Relaxed structures from a DFT study of these cases:
- a 2-atom Au cluster on bare NiSi(010), in the setting Pnma, whose b is the shortest axis
- a single Au adatom on bare NiSi(010), in the setting Pnma, whose b is the shortest axis
- a 3-atom Au cluster on bare NiSi(010), in the setting Pnma, whose b is the shortest axis

They can include metastable forms and reference structures, such as a clean host or a free molecule. Learned potentials proposed many of the starting structures, and made any amorphous part.

A slab (AuNi40Si40), relaxed in r2SCAN+rVV10 with the first 32 atoms held:
81
Lattice="10.1792 0 0 0 11.0949 0 0 0 25.1" pbc="T T F"
Si 4.181 0.468 2
Si 9.271 0.468 2
Si 1.636 2.305 2
Si 6.726 2.305 2
Ni 5.048 3.819 2
Ni 10.138 3.819 2
Ni 2.504 4.502 2
Ni 7.593 4.502 2
Si 4.181 6.016 2
Si 9.271 6.016 2
Si 1.636 7.853 2
Si 6.726 7.853 2
Ni 5.048 9.367 2
Ni 10.138 9.367 2
Ni 2.504 10.049 2
Ni 7.593 10.049 2
Ni 2.586 1.046 3.674
Ni 7.676 1.046 3.674
Ni 0.041 1.728 3.674
Ni 5.131 1.728 3.674
Si 3.453 3.242 3.674
Si 8.543 3.242 3.674
Si 0.908 5.079 3.674
Si 5.998 5.079 3.674
Ni 2.586 6.593 3.674
Ni 7.676 6.593 3.674
Ni 0.041 7.276 3.674
Ni 5.131 7.276 3.674
Si 3.453 8.79 3.674
Si 8.543 8.79 3.674
Si 0.908 10.627 3.674
Si 5.998 10.627 3.674
Si 4.181 5.868 5.214
Si 9.271 5.868 5.21
Si 1.637 7.999 5.214
Si 6.728 7.99 5.216
Ni 7.566 4.417 5.346
Si 9.246 0.539 5.39
Si 4.162 0.558 5.423
Si 1.632 2.22 5.413
Si 6.717 2.214 5.423
Ni 5.038 3.735 5.363
Ni 10.126 3.744 5.35
Ni 2.477 4.409 5.364
Ni 5.022 9.453 5.355
Ni 10.107 9.451 5.359
Ni 2.479 10.135 5.389
Ni 7.574 10.124 5.367
Ni 2.581 6.604 6.665
Ni 7.683 6.606 6.678
Ni 0.044 7.25 6.662
Ni 5.136 7.253 6.67
Si 0.88 5.134 6.944
Si 5.988 5.144 6.925
Si 3.434 8.706 6.92
Si 8.527 8.714 6.93
Ni 0.012 1.691 7.101
Si 8.589 3.332 7.145
Ni 2.53 1.109 7.249
Ni 7.659 1.09 7.219
Ni 5.098 1.677 7.222
Si 3.495 3.319 7.16
Si 0.863 10.587 7.179
Si 6.054 10.552 7.158
Ni 2.484 4.932 8.542
Ni 5.021 8.95 8.52
Si 4.128 0.024 8.589
Si 6.717 2.725 8.633
Ni 4.997 4.147 8.602
Ni 7.563 4.924 8.553
Si 4.298 6.378 8.618
Si 9.372 6.395 8.614
Si 1.738 7.486 8.607
Si 6.815 7.457 8.632
Ni 10.087 8.935 8.55
Ni 2.408 9.724 8.561
Ni 7.523 9.683 8.616
Si 1.623 2.758 8.675
Ni 10.061 4.167 8.654
Si 9.204 0.06 8.777
Au 10.092 1.823 10.084

A slab (AuNi40Si40), relaxed in r2SCAN+rVV10 with the first 32 atoms held:
81
Lattice="10.1792 0 0 0 11.0949 0 0 0 25.1" pbc="T T F"
Si 4.181 0.468 2
Si 9.271 0.468 2
Si 1.636 2.305 2
Si 6.726 2.305 2
Ni 5.048 3.819 2
Ni 10.138 3.819 2
Ni 2.504 4.502 2
Ni 7.593 4.502 2
Si 4.181 6.016 2
Si 9.271 6.016 2
Si 1.636 7.853 2
Si 6.726 7.853 2
Ni 5.048 9.367 2
Ni 10.138 9.367 2
Ni 2.504 10.049 2
Ni 7.593 10.049 2
Ni 2.586 1.046 3.674
Ni 7.676 1.046 3.674
Ni 0.041 1.728 3.674
Ni 5.131 1.728 3.674
Si 3.453 3.242 3.674
Si 8.543 3.242 3.674
Si 0.908 5.079 3.674
Si 5.998 5.079 3.674
Ni 2.586 6.593 3.674
Ni 7.676 6.593 3.674
Ni 0.041 7.276 3.674
Ni 5.131 7.276 3.674
Si 3.453 8.79 3.674
Si 8.543 8.79 3.674
Si 0.908 10.627 3.674
Si 5.998 10.627 3.674
Si 4.183 5.87 5.218
Si 9.271 5.875 5.211
Si 1.638 8.004 5.213
Si 6.73 7.985 5.224
Ni 7.556 4.437 5.324
Si 9.251 0.544 5.394
Si 4.169 0.568 5.439
Si 1.624 2.213 5.425
Si 6.703 2.236 5.393
Ni 5.024 3.738 5.388
Ni 10.125 3.744 5.364
Ni 2.478 4.408 5.363
Ni 5.025 9.453 5.363
Ni 10.108 9.462 5.372
Ni 2.485 10.138 5.386
Ni 7.573 10.119 5.356
Ni 2.585 6.605 6.674
Ni 7.687 6.602 6.701
Ni 5.138 7.248 6.688
Ni 0.045 7.266 6.662
Si 0.883 5.149 6.935
Si 3.434 8.711 6.926
Si 8.52 8.72 6.937
Si 6.002 5.132 6.95
Ni 7.648 1.091 7.122
Si 8.53 3.341 7.113
Ni 10.17 1.691 7.157
Si 3.477 3.299 7.182
Si 0.875 10.588 7.194
Si 6.057 10.56 7.162
Ni 2.527 1.102 7.267
Ni 5.113 1.677 7.265
Ni 2.471 4.895 8.539
Ni 5.019 8.982 8.515
Si 4.14 0.047 8.627
Ni 5.01 4.112 8.607
Ni 10.049 4.178 8.623
Ni 7.576 4.903 8.591
Si 4.289 6.333 8.614
Si 9.371 6.407 8.608
Si 6.772 7.433 8.649
Si 1.746 7.509 8.606
Ni 10.089 8.941 8.558
Ni 2.423 9.739 8.572
Ni 7.505 9.655 8.634
Si 9.185 0.019 8.749
Si 1.556 2.733 8.682
Si 6.728 2.669 8.753
Au 8.876 2.15 9.771

A slab (AuNi40Si40), relaxed in RPBE with the first 32 atoms held:
81
Lattice="10.1792 0 0 0 11.0949 0 0 0 25.1" pbc="T T F"
Si 4.181 0.468 2
Si 9.271 0.468 2
Si 1.636 2.305 2
Si 6.726 2.305 2
Ni 5.048 3.819 2
Ni 10.138 3.819 2
Ni 2.504 4.502 2
Ni 7.593 4.502 2
Si 4.181 6.016 2
Si 9.271 6.016 2
Si 1.636 7.853 2
Si 6.726 7.853 2
Ni 5.048 9.367 2
Ni 10.138 9.367 2
Ni 2.504 10.049 2
Ni 7.593 10.049 2
Ni 2.586 1.046 3.674
Ni 7.676 1.046 3.674
Ni 0.041 1.728 3.674
Ni 5.131 1.728 3.674
Si 3.453 3.242 3.674
Si 8.543 3.242 3.674
Si 0.908 5.079 3.674
Si 5.998 5.079 3.674
Ni 2.586 6.593 3.674
Ni 7.676 6.593 3.674
Ni 0.041 7.276 3.674
Ni 5.131 7.276 3.674
Si 3.453 8.79 3.674
Si 8.543 8.79 3.674
Si 0.908 10.627 3.674
Si 5.998 10.627 3.674
Si 4.188 5.919 5.314
Si 9.284 5.916 5.309
Si 6.737 7.942 5.314
Si 1.653 7.955 5.315
Ni 10.119 3.737 5.428
Ni 2.478 4.414 5.421
Ni 7.558 4.432 5.401
Ni 5.021 9.447 5.412
Ni 10.115 9.458 5.439
Ni 2.481 10.142 5.443
Ni 7.569 10.123 5.423
Si 4.179 0.603 5.525
Si 9.262 0.581 5.48
Si 1.639 2.179 5.509
Si 6.712 2.195 5.482
Ni 5.02 3.734 5.453
Ni 2.603 6.605 6.873
Ni 7.705 6.605 6.875
Ni 0.066 7.259 6.861
Ni 5.155 7.252 6.87
Si 0.896 5.082 7.094
Si 6.003 5.093 7.092
Si 3.447 8.769 7.077
Si 8.533 8.768 7.076
Ni 7.653 1.073 7.279
Ni 0.011 1.691 7.308
Si 3.48 3.362 7.309
Si 8.534 3.37 7.252
Si 0.897 10.536 7.325
Si 6.025 10.498 7.282
Ni 2.555 1.097 7.407
Ni 5.118 1.674 7.419
Ni 5.009 4.122 8.839
Ni 2.463 4.928 8.814
Ni 7.561 4.936 8.838
Ni 5.005 8.927 8.799
Ni 10.079 8.952 8.81
Ni 2.423 9.726 8.821
Ni 7.509 9.7 8.829
Si 4.176 0.054 8.866
Si 9.209 0.105 8.925
Si 1.62 2.704 8.886
Si 6.772 2.659 8.929
Ni 10.043 4.115 8.851
Si 4.323 6.379 8.876
Si 9.427 6.386 8.857
Si 6.849 7.443 8.894
Si 1.764 7.475 8.875
Au 8.785 2.108 10.242

A slab (Au2Ni40Si40), relaxed in r2SCAN+rVV10 with the first 32 atoms held:
82
Lattice="10.1792 0 0 0 11.0949 0 0 0 25.1" pbc="T T F"
Si 4.181 0.468 2
Si 9.271 0.468 2
Si 1.636 2.305 2
Si 6.726 2.305 2
Ni 5.048 3.819 2
Ni 10.138 3.819 2
Ni 2.504 4.502 2
Ni 7.593 4.502 2
Si 4.181 6.016 2
Si 9.271 6.016 2
Si 1.636 7.853 2
Si 6.726 7.853 2
Ni 5.048 9.367 2
Ni 10.138 9.367 2
Ni 2.504 10.049 2
Ni 7.593 10.049 2
Ni 2.586 1.046 3.674
Ni 7.676 1.046 3.674
Ni 0.041 1.728 3.674
Ni 5.131 1.728 3.674
Si 3.453 3.242 3.674
Si 8.543 3.242 3.674
Si 0.908 5.079 3.674
Si 5.998 5.079 3.674
Ni 2.586 6.593 3.674
Ni 7.676 6.593 3.674
Ni 0.041 7.276 3.674
Ni 5.131 7.276 3.674
Si 3.453 8.79 3.674
Si 8.543 8.79 3.674
Si 0.908 10.627 3.674
Si 5.998 10.627 3.674
Si 4.178 5.874 5.21
Si 9.277 5.873 5.218
Si 1.635 7.987 5.221
Si 6.73 8.005 5.21
Ni 2.473 4.42 5.337
Si 4.164 0.541 5.397
Si 9.268 0.554 5.426
Si 1.619 2.219 5.416
Si 6.714 2.24 5.388
Ni 5.034 3.75 5.363
Ni 10.123 3.735 5.369
Ni 7.569 4.417 5.369
Ni 5.018 9.452 5.356
Ni 10.112 9.454 5.362
Ni 2.489 10.121 5.36
Ni 7.576 10.132 5.368
Ni 2.592 6.603 6.684
Ni 7.678 6.619 6.661
Ni 0.044 7.253 6.684
Ni 5.137 7.26 6.657
Si 0.9 5.136 6.932
Si 5.974 5.155 6.939
Si 3.436 8.713 6.926
Si 8.526 8.73 6.936
Ni 7.638 1.098 7.138
Ni 5.116 1.695 7.117
Si 3.488 3.322 7.139
Ni 2.566 1.081 7.187
Si 8.573 3.296 7.164
Si 0.95 10.556 7.158
Si 5.98 10.575 7.166
Ni 0.012 1.659 7.253
Ni 7.573 4.936 8.532
Ni 5.001 8.936 8.548
Ni 10.119 8.965 8.531
Ni 10.094 4.112 8.594
Ni 4.971 4.171 8.632
Ni 2.481 4.912 8.557
Si 9.41 6.347 8.624
Si 4.277 6.402 8.61
Si 1.72 7.455 8.636
Si 6.836 7.494 8.602
Ni 2.427 9.684 8.606
Ni 7.508 9.729 8.606
Si 9.259 0.043 8.702
Si 4.106 0.057 8.724
Si 1.654 2.697 8.667
Si 6.716 2.76 8.721
Au 7.489 0.914 10.081
Au 4.825 1.843 10.088

A slab (Au2Ni40Si40), relaxed in r2SCAN+rVV10 with the first 32 atoms held:
82
Lattice="10.1792 0 0 0 11.0949 0 0 0 25.1" pbc="T T F"
Si 4.181 0.468 2
Si 9.271 0.468 2
Si 1.636 2.305 2
Si 6.726 2.305 2
Ni 5.048 3.819 2
Ni 10.138 3.819 2
Ni 2.504 4.502 2
Ni 7.593 4.502 2
Si 4.181 6.016 2
Si 9.271 6.016 2
Si 1.636 7.853 2
Si 6.726 7.853 2
Ni 5.048 9.367 2
Ni 10.138 9.367 2
Ni 2.504 10.049 2
Ni 7.593 10.049 2
Ni 2.586 1.046 3.674
Ni 7.676 1.046 3.674
Ni 0.041 1.728 3.674
Ni 5.131 1.728 3.674
Si 3.453 3.242 3.674
Si 8.543 3.242 3.674
Si 0.908 5.079 3.674
Si 5.998 5.079 3.674
Ni 2.586 6.593 3.674
Ni 7.676 6.593 3.674
Ni 0.041 7.276 3.674
Ni 5.131 7.276 3.674
Si 3.453 8.79 3.674
Si 8.543 8.79 3.674
Si 0.908 10.627 3.674
Si 5.998 10.627 3.674
Si 4.177 0.328 5.21
Si 9.279 0.326 5.22
Si 1.634 2.438 5.223
Si 6.732 2.458 5.209
Ni 2.472 9.97 5.333
Ni 5.018 3.904 5.355
Ni 10.113 3.906 5.364
Ni 2.488 4.572 5.36
Ni 7.578 4.585 5.367
Si 4.163 6.086 5.394
Si 9.27 6.104 5.431
Si 1.617 7.767 5.415
Si 6.714 7.789 5.387
Ni 5.033 9.299 5.363
Ni 10.122 9.283 5.37
Ni 7.571 9.965 5.371
Ni 2.591 1.054 6.687
Ni 7.681 1.071 6.662
Ni 0.045 1.703 6.692
Ni 5.138 1.716 6.654
Si 3.436 3.165 6.926
Si 8.527 3.183 6.935
Si 0.904 10.677 6.936
Si 5.976 10.707 6.936
Ni 7.637 6.646 7.135
Ni 5.114 7.244 7.109
Si 3.48 8.872 7.132
Si 0.945 5.013 7.16
Si 5.981 5.027 7.162
Ni 2.566 6.628 7.179
Si 8.575 8.841 7.171
Ni 0.015 7.207 7.264
Ni 5.003 3.387 8.547
Ni 10.116 3.43 8.53
Ni 7.573 10.481 8.532
Si 9.42 0.78 8.627
Si 4.275 0.861 8.607
Si 1.71 1.906 8.637
Si 6.839 1.945 8.603
Ni 2.424 4.133 8.604
Ni 7.507 4.179 8.604
Ni 10.107 9.643 8.596
Ni 4.964 9.727 8.625
Ni 2.482 10.461 8.565
Si 4.106 5.597 8.713
Si 9.246 5.601 8.711
Si 1.68 8.232 8.697
Si 6.701 8.308 8.716
Au 7.428 6.451 10.068
Au 4.749 7.425 10.057

A slab (Au2Ni40Si40), relaxed in r2SCAN+rVV10 with the first 32 atoms held:
82
Lattice="10.1792 0 0 0 11.0949 0 0 0 25.1" pbc="T T F"
Si 4.181 0.468 2
Si 9.271 0.468 2
Si 1.636 2.305 2
Si 6.726 2.305 2
Ni 5.048 3.819 2
Ni 10.138 3.819 2
Ni 2.504 4.502 2
Ni 7.593 4.502 2
Si 4.181 6.016 2
Si 9.271 6.016 2
Si 1.636 7.853 2
Si 6.726 7.853 2
Ni 5.048 9.367 2
Ni 10.138 9.367 2
Ni 2.504 10.049 2
Ni 7.593 10.049 2
Ni 2.586 1.046 3.674
Ni 7.676 1.046 3.674
Ni 0.041 1.728 3.674
Ni 5.131 1.728 3.674
Si 3.453 3.242 3.674
Si 8.543 3.242 3.674
Si 0.908 5.079 3.674
Si 5.998 5.079 3.674
Ni 2.586 6.593 3.674
Ni 7.676 6.593 3.674
Ni 0.041 7.276 3.674
Ni 5.131 7.276 3.674
Si 3.453 8.79 3.674
Si 8.543 8.79 3.674
Si 0.908 10.627 3.674
Si 5.998 10.627 3.674
Si 4.185 0.338 5.22
Si 9.273 0.326 5.222
Si 1.633 2.439 5.222
Si 6.734 2.449 5.214
Ni 5.014 3.892 5.344
Ni 2.467 9.984 5.324
Ni 10.113 3.91 5.368
Ni 2.481 4.57 5.372
Ni 7.586 4.584 5.369
Si 4.159 6.079 5.383
Si 9.27 6.121 5.448
Si 1.612 7.773 5.407
Si 6.715 7.778 5.403
Ni 5.032 9.301 5.365
Ni 10.115 9.283 5.392
Ni 7.568 9.957 5.38
Ni 2.593 1.063 6.692
Ni 7.68 1.061 6.682
Ni 0.04 1.708 6.7
Ni 5.146 1.723 6.689
Si 3.443 3.172 6.949
Si 8.515 3.183 6.948
Si 0.906 10.681 6.947
Si 5.973 10.695 6.954
Si 5.984 5.009 7.126
Ni 5.095 7.246 7.098
Si 3.434 8.873 7.115
Si 0.954 5.015 7.171
Ni 2.568 6.633 7.151
Ni 7.635 6.639 7.188
Si 8.56 8.829 7.2
Ni 0.025 7.213 7.316
Ni 10.111 3.441 8.533
Ni 7.572 10.45 8.548
Si 9.403 0.772 8.627
Si 4.263 0.853 8.622
Si 1.696 1.903 8.643
Si 6.852 1.958 8.612
Ni 5.024 3.404 8.583
Ni 2.429 4.128 8.632
Ni 7.501 4.201 8.632
Ni 10.108 9.646 8.61
Ni 4.928 9.703 8.618
Ni 2.471 10.467 8.575
Si 4.127 5.578 8.734
Si 9.226 5.596 8.694
Si 6.654 8.305 8.733
Si 1.677 8.225 8.797
Au 6.296 6.214 9.823
Au 3.737 7.635 9.915

A slab (Au2Ni40Si40), relaxed in RPBE with the first 32 atoms held:
82
Lattice="10.1792 0 0 0 11.0949 0 0 0 25.1" pbc="T T F"
Si 4.181 0.468 2
Si 9.271 0.468 2
Si 1.636 2.305 2
Si 6.726 2.305 2
Ni 5.048 3.819 2
Ni 10.138 3.819 2
Ni 2.504 4.502 2
Ni 7.593 4.502 2
Si 4.181 6.016 2
Si 9.271 6.016 2
Si 1.636 7.853 2
Si 6.726 7.853 2
Ni 5.048 9.367 2
Ni 10.138 9.367 2
Ni 2.504 10.049 2
Ni 7.593 10.049 2
Ni 2.586 1.046 3.674
Ni 7.676 1.046 3.674
Ni 0.041 1.728 3.674
Ni 5.131 1.728 3.674
Si 3.453 3.242 3.674
Si 8.543 3.242 3.674
Si 0.908 5.079 3.674
Si 5.998 5.079 3.674
Ni 2.586 6.593 3.674
Ni 7.676 6.593 3.674
Ni 0.041 7.276 3.674
Ni 5.131 7.276 3.674
Si 3.453 8.79 3.674
Si 8.543 8.79 3.674
Si 0.908 10.627 3.674
Si 5.998 10.627 3.674
Si 4.195 0.377 5.313
Si 9.282 0.373 5.318
Si 1.64 2.397 5.313
Si 6.747 2.407 5.31
Ni 5.019 3.894 5.415
Ni 10.111 3.906 5.422
Ni 2.478 4.577 5.438
Ni 7.582 4.59 5.428
Ni 5.026 9.294 5.428
Ni 2.466 9.982 5.398
Ni 7.568 9.96 5.442
Si 4.17 6.118 5.47
Si 9.286 6.154 5.53
Si 1.624 7.738 5.489
Si 6.725 7.743 5.482
Ni 10.11 9.277 5.458
Ni 2.613 1.066 6.869
Ni 7.697 1.063 6.873
Ni 0.059 1.713 6.882
Ni 5.164 1.721 6.868
Si 3.453 3.219 7.086
Si 8.527 3.242 7.097
Si 0.911 10.644 7.09
Si 5.981 10.641 7.096
Si 0.939 4.957 7.295
Si 6.001 4.968 7.262
Ni 2.574 6.627 7.299
Ni 7.657 6.637 7.322
Ni 5.109 7.247 7.261
Si 3.434 8.916 7.253
Si 8.562 8.881 7.328
Ni 0.037 7.217 7.466
Ni 5.017 3.398 8.827
Ni 10.101 3.399 8.804
Ni 2.443 4.163 8.836
Ni 4.937 9.668 8.837
Ni 10.095 9.664 8.837
Ni 2.463 10.509 8.826
Ni 7.553 10.452 8.805
Si 9.416 0.821 8.88
Si 4.328 0.853 8.866
Si 1.757 1.904 8.889
Si 6.892 1.952 8.864
Ni 7.503 4.223 8.867
Si 4.171 5.649 8.914
Si 9.27 5.617 8.912
Si 6.684 8.23 8.918
Si 1.696 8.225 8.97
Au 6.273 6.225 10.241
Au 3.632 7.607 10.311

A slab (Au3Ni40Si40), relaxed in r2SCAN+rVV10 with the first 32 atoms held:
83
Lattice="10.1792 0 0 0 11.0949 0 0 0 25.1" pbc="T T F"
Si 4.181 0.468 2
Si 9.271 0.468 2
Si 1.636 2.305 2
Si 6.726 2.305 2
Ni 5.048 3.819 2
Ni 10.138 3.819 2
Ni 2.504 4.502 2
Ni 7.593 4.502 2
Si 4.181 6.016 2
Si 9.271 6.016 2
Si 1.636 7.853 2
Si 6.726 7.853 2
Ni 5.048 9.367 2
Ni 10.138 9.367 2
Ni 2.504 10.049 2
Ni 7.593 10.049 2
Ni 2.586 1.046 3.674
Ni 7.676 1.046 3.674
Ni 0.041 1.728 3.674
Ni 5.131 1.728 3.674
Si 3.453 3.242 3.674
Si 8.543 3.242 3.674
Si 0.908 5.079 3.674
Si 5.998 5.079 3.674
Ni 2.586 6.593 3.674
Ni 7.676 6.593 3.674
Ni 0.041 7.276 3.674
Ni 5.131 7.276 3.674
Si 3.453 8.79 3.674
Si 8.543 8.79 3.674
Si 0.908 10.627 3.674
Si 5.998 10.627 3.674
Si 4.191 0.328 5.213
Si 9.269 0.328 5.218
Si 1.632 2.445 5.213
Si 6.733 2.449 5.212
Ni 5.016 3.893 5.341
Ni 10.1 3.895 5.326
Ni 2.47 9.975 5.334
Ni 2.483 4.569 5.377
Ni 7.582 4.586 5.377
Si 4.161 6.077 5.391
Si 9.257 6.109 5.43
Si 1.61 7.778 5.405
Si 6.725 7.766 5.428
Ni 5.038 9.293 5.364
Ni 10.118 9.292 5.377
Ni 7.569 9.955 5.377
Ni 2.597 1.062 6.655
Ni 7.682 1.071 6.676
Ni 0.042 1.714 6.679
Ni 5.144 1.717 6.673
Si 3.443 3.168 6.949
Si 8.532 3.194 6.947
Si 0.899 10.701 6.93
Si 5.975 10.697 6.941
Si 0.883 4.994 7.121
Si 6.016 5.003 7.124
Ni 2.56 6.624 7.132
Ni 5.095 7.237 7.114
Si 3.436 8.857 7.117
Ni 7.659 6.652 7.244
Ni 0.022 7.228 7.213
Si 8.573 8.841 7.19
Ni 7.573 10.47 8.534
Si 4.311 0.85 8.621
Si 9.371 0.861 8.639
Si 1.739 1.912 8.611
Si 6.881 1.962 8.623
Ni 5.053 3.391 8.566
Ni 10.107 3.377 8.575
Ni 2.396 4.164 8.605
Ni 7.535 4.203 8.645
Ni 4.926 9.689 8.606
Ni 10.08 9.729 8.613
Ni 2.477 10.529 8.566
Si 4.14 5.547 8.726
Si 6.667 8.319 8.738
Si 9.281 5.603 8.839
Si 1.652 8.335 8.789
Au 6.302 6.211 9.806
Au 1.169 6.242 9.877
Au 3.74 7.606 9.919

A slab (Au3Ni40Si40), relaxed in r2SCAN+rVV10 with the first 32 atoms held:
83
Lattice="10.1792 0 0 0 11.0949 0 0 0 25.1" pbc="T T F"
Si 4.181 0.468 2
Si 9.271 0.468 2
Si 1.636 2.305 2
Si 6.726 2.305 2
Ni 5.048 3.819 2
Ni 10.138 3.819 2
Ni 2.504 4.502 2
Ni 7.593 4.502 2
Si 4.181 6.016 2
Si 9.271 6.016 2
Si 1.636 7.853 2
Si 6.726 7.853 2
Ni 5.048 9.367 2
Ni 10.138 9.367 2
Ni 2.504 10.049 2
Ni 7.593 10.049 2
Ni 2.586 1.046 3.674
Ni 7.676 1.046 3.674
Ni 0.041 1.728 3.674
Ni 5.131 1.728 3.674
Si 3.453 3.242 3.674
Si 8.543 3.242 3.674
Si 0.908 5.079 3.674
Si 5.998 5.079 3.674
Ni 2.586 6.593 3.674
Ni 7.676 6.593 3.674
Ni 0.041 7.276 3.674
Ni 5.131 7.276 3.674
Si 3.453 8.79 3.674
Si 8.543 8.79 3.674
Si 0.908 10.627 3.674
Si 5.998 10.627 3.674
Si 4.202 5.886 5.22
Si 9.247 5.909 5.243
Si 1.629 7.973 5.223
Ni 10.119 3.772 5.339
Ni 2.482 4.419 5.347
Ni 7.555 4.456 5.342
Si 6.745 7.971 5.261
Ni 10.112 9.432 5.333
Si 4.186 0.511 5.399
Si 9.247 0.55 5.41
Si 6.691 2.239 5.393
Si 1.619 2.257 5.372
Ni 5.029 3.752 5.37
Ni 5.032 9.444 5.411
Ni 2.492 10.099 5.389
Ni 7.58 10.115 5.379
Ni 2.596 6.578 6.651
Ni 0.053 7.223 6.711
Ni 5.133 7.259 6.712
Ni 7.672 6.647 6.829
Si 0.891 5.112 6.951
Si 5.989 5.147 6.959
Si 3.397 8.701 7.015
Si 8.632 8.785 6.962
Ni 2.58 1.078 7.099
Ni 7.609 1.104 7.079
Ni 0.096 1.755 7.082
Si 8.52 3.244 7.069
Si 3.487 3.298 7.148
Si 0.851 10.635 7.057
Ni 5.088 1.627 7.173
Si 6.09 10.523 7.265
Ni 7.559 4.685 8.512
Ni 2.498 4.898 8.541
Ni 10.025 4.03 8.566
Ni 5.023 4.106 8.617
Si 9.27 6.24 8.633
Si 4.322 6.335 8.638
Si 1.765 7.337 8.617
Ni 5.051 8.931 8.58
Si 1.637 2.724 8.71
Si 7.121 7.85 8.737
Ni 2.194 9.687 8.657
Ni 7.933 9.994 8.667
Si 4.056 11.039 8.713
Ni 10.026 8.456 8.846
Si 6.709 2.543 8.874
Au 8.849 1.441 9.391
Si 0.016 10.562 9.478
Au 4.567 1.914 9.984
Au 2.005 0.824 10.104

A slab (Au3Ni40Si40), relaxed in r2SCAN+rVV10 with the first 32 atoms held:
83
Lattice="10.1792 0 0 0 11.0949 0 0 0 25.1" pbc="T T F"
Si 4.181 0.468 2
Si 9.271 0.468 2
Si 1.636 2.305 2
Si 6.726 2.305 2
Ni 5.048 3.819 2
Ni 10.138 3.819 2
Ni 2.504 4.502 2
Ni 7.593 4.502 2
Si 4.181 6.016 2
Si 9.271 6.016 2
Si 1.636 7.853 2
Si 6.726 7.853 2
Ni 5.048 9.367 2
Ni 10.138 9.367 2
Ni 2.504 10.049 2
Ni 7.593 10.049 2
Ni 2.586 1.046 3.674
Ni 7.676 1.046 3.674
Ni 0.041 1.728 3.674
Ni 5.131 1.728 3.674
Si 3.453 3.242 3.674
Si 8.543 3.242 3.674
Si 0.908 5.079 3.674
Si 5.998 5.079 3.674
Ni 2.586 6.593 3.674
Ni 7.676 6.593 3.674
Ni 0.041 7.276 3.674
Ni 5.131 7.276 3.674
Si 3.453 8.79 3.674
Si 8.543 8.79 3.674
Si 0.908 10.627 3.674
Si 5.998 10.627 3.674
Si 4.179 0.332 5.217
Si 9.277 0.33 5.218
Si 1.633 2.443 5.221
Si 6.737 2.441 5.22
Ni 5.015 3.892 5.343
Ni 2.466 9.975 5.332
Ni 7.559 9.978 5.346
Ni 10.113 3.913 5.383
Ni 2.482 4.575 5.381
Ni 7.583 4.574 5.367
Si 4.157 6.09 5.402
Si 9.27 6.103 5.423
Si 1.623 7.763 5.422
Si 6.707 7.793 5.388
Ni 5.026 9.301 5.384
Ni 10.127 9.287 5.381
Ni 2.586 1.06 6.691
Ni 7.69 1.054 6.697
Ni 0.045 1.708 6.694
Ni 5.143 1.711 6.675
Si 3.442 3.17 6.942
Si 8.517 3.179 6.957
Si 0.898 10.674 6.957
Si 5.988 10.694 6.967
Si 5.983 5.018 7.125
Ni 7.644 6.631 7.115
Ni 5.104 7.245 7.134
Si 3.424 8.869 7.13
Si 8.557 8.86 7.128
Si 0.934 5.037 7.193
Ni 2.568 6.642 7.207
Ni 0.027 7.223 7.237
Ni 10.119 3.43 8.538
Si 4.274 0.842 8.613
Si 9.424 0.79 8.628
Si 1.729 1.931 8.642
Si 6.84 1.943 8.628
Ni 5.017 3.372 8.569
Ni 2.446 4.159 8.62
Ni 7.473 4.198 8.621
Ni 10.084 9.647 8.646
Ni 4.939 9.683 8.616
Ni 2.469 10.47 8.583
Ni 7.6 10.451 8.577
Si 6.684 8.302 8.73
Si 4.193 5.557 8.795
Si 9.215 5.571 8.75
Si 1.652 8.248 8.859
Au 8.843 7.664 9.838
Au 3.702 7.617 9.93
Au 6.278 6.267 9.951

A slab (Au3Ni40Si40), relaxed in RPBE with the first 32 atoms held:
83
Lattice="10.1792 0 0 0 11.0949 0 0 0 25.1" pbc="T T F"
Si 4.181 0.468 2
Si 9.271 0.468 2
Si 1.636 2.305 2
Si 6.726 2.305 2
Ni 5.048 3.819 2
Ni 10.138 3.819 2
Ni 2.504 4.502 2
Ni 7.593 4.502 2
Si 4.181 6.016 2
Si 9.271 6.016 2
Si 1.636 7.853 2
Si 6.726 7.853 2
Ni 5.048 9.367 2
Ni 10.138 9.367 2
Ni 2.504 10.049 2
Ni 7.593 10.049 2
Ni 2.586 1.046 3.674
Ni 7.676 1.046 3.674
Ni 0.041 1.728 3.674
Ni 5.131 1.728 3.674
Si 3.453 3.242 3.674
Si 8.543 3.242 3.674
Si 0.908 5.079 3.674
Si 5.998 5.079 3.674
Ni 2.586 6.593 3.674
Ni 7.676 6.593 3.674
Ni 0.041 7.276 3.674
Ni 5.131 7.276 3.674
Si 3.453 8.79 3.674
Si 8.543 8.79 3.674
Si 0.908 10.627 3.674
Si 5.998 10.627 3.674
Si 4.208 5.925 5.309
Si 9.26 5.958 5.339
Si 1.635 7.929 5.315
Si 6.757 7.93 5.346
Ni 5.026 3.743 5.435
Ni 10.114 3.77 5.399
Ni 2.48 4.415 5.418
Ni 7.554 4.459 5.404
Ni 10.109 9.432 5.41
Ni 7.575 10.116 5.443
Si 4.198 0.551 5.477
Si 9.253 0.589 5.487
Si 1.623 2.213 5.457
Si 6.71 2.203 5.475
Ni 5.034 9.444 5.474
Ni 2.491 10.107 5.45
Ni 2.613 6.575 6.838
Ni 0.073 7.229 6.907
Ni 5.153 7.259 6.887
Ni 7.69 6.64 6.994
Si 0.895 5.061 7.093
Si 5.984 5.096 7.105
Si 3.407 8.745 7.143
Si 8.625 8.825 7.119
Ni 7.644 1.107 7.237
Ni 0.087 1.749 7.244
Si 8.514 3.312 7.2
Si 0.852 10.607 7.182
Ni 2.595 1.081 7.263
Ni 5.112 1.634 7.322
Si 3.5 3.346 7.28
Si 6.097 10.483 7.389
Ni 10.028 4.011 8.8
Ni 7.538 4.715 8.766
Ni 2.487 4.91 8.793
Ni 5.044 8.92 8.822
Si 1.667 2.687 8.883
Ni 5.002 4.103 8.86
Si 9.313 6.219 8.87
Si 4.37 6.364 8.89
Si 1.8 7.338 8.857
Ni 2.207 9.703 8.864
Ni 7.904 9.986 8.898
Si 4.088 11.086 8.901
Si 7.145 7.787 8.974
Si 6.708 2.533 9.054
Ni 10.015 8.437 9.118
Si 0.015 10.614 9.611
Au 8.842 1.51 9.696
Au 2.009 0.849 10.444
Au 4.668 1.855 10.362
